Orthorhombic VPd11 from first principles

The starting structure is a guess, made by putting other elements into another crystal's structure, and relaxing or resizing it with learned potentials.

Structure relaxed by r2SCAN in our DFT code. Also run on that structure: the hybrid HSE06 (our DFT code). Relaxed separately: PBEsol (our DFT code) and the machine-learned potential MACE-MPA-0.

Computing times, on virtual CPUs of a shared AMD EPYC server
Method | k-points | One run
r2SCAN (our DFT code) | 9×9×4 | 2.3 min on 1 CPU
r2SCAN (VASP) | 9×9×4 | not given
PBEsol (our DFT code) | 9×9×4 | 82 s on 1 CPU
r2SCAN+SOC (our DFT code) | 9×9×4 | 86 s on 4 CPUs
HSE06 (our DFT code) | 9×9×4 | 47 s on 16 CPUs
HSEsol (our DFT code) | 9×9×4 | 57 s on 16 CPUs
MACE-MPA-0 | n/a | under 1 s on 1 CPU
One run is the wall time to compute the 12-atom cell from scratch, at fixed geometry with those k-points, plus any analysis of its bands, orbitals and charges, which differs between methods.

HSE06 tends to make a metal's bands too wide and its moments too large, so a GGA is often nearer to measurement. The density of states is a broadened average over interpolated bands, and can be 20% or more from the value at the Fermi level itself.

Orthorhombic, Cmmm (No. 65), with a = 3.860 Å, b = 11.689 Å, c = 7.810 Å
V 2a (0, 0, 0)
Pd 2d (0, 0, 1/2), 4i (0, 0.3381, 0), 4j (0, 0.3337, 1/2), 4l (0, 1/2, 0.240), 8n (0, 0.1643, 0.244)

At 0 K, PBEsol finds no imaginary vibration at the zone centre.

Property | Method and value
Formation energy (eV/atom) | r2SCAN gives −0.139, PBEsol gives −0.143, MACE-MPA-0 gives −0.121
Volume per atom (Å³) | r2SCAN gives 14.68, PBEsol gives 14.34, MACE-MPA-0 gives 15.20
Bulk modulus (GPa) | PBEsol gives 210, MACE-MPA-0 gives 159
Density of states within 0.4 eV of E_F (states/eV per atom) | r2SCAN gives 1.12, HSE06 gives 0.77, PBEsol gives 1.17
Shear modulus (GPa) | PBEsol gives 72, MACE-MPA-0 gives 56
Debye temperature from elasticity (K) | PBEsol gives 340, MACE-MPA-0 gives 304
Highest phonon at Γ (cm⁻¹) | PBEsol gives 235, MACE-MPA-0 gives 203

It has no band gap in r2SCAN, and the states at the Fermi level are mainly Pd d. It has none in HSE06 or HSEsol either.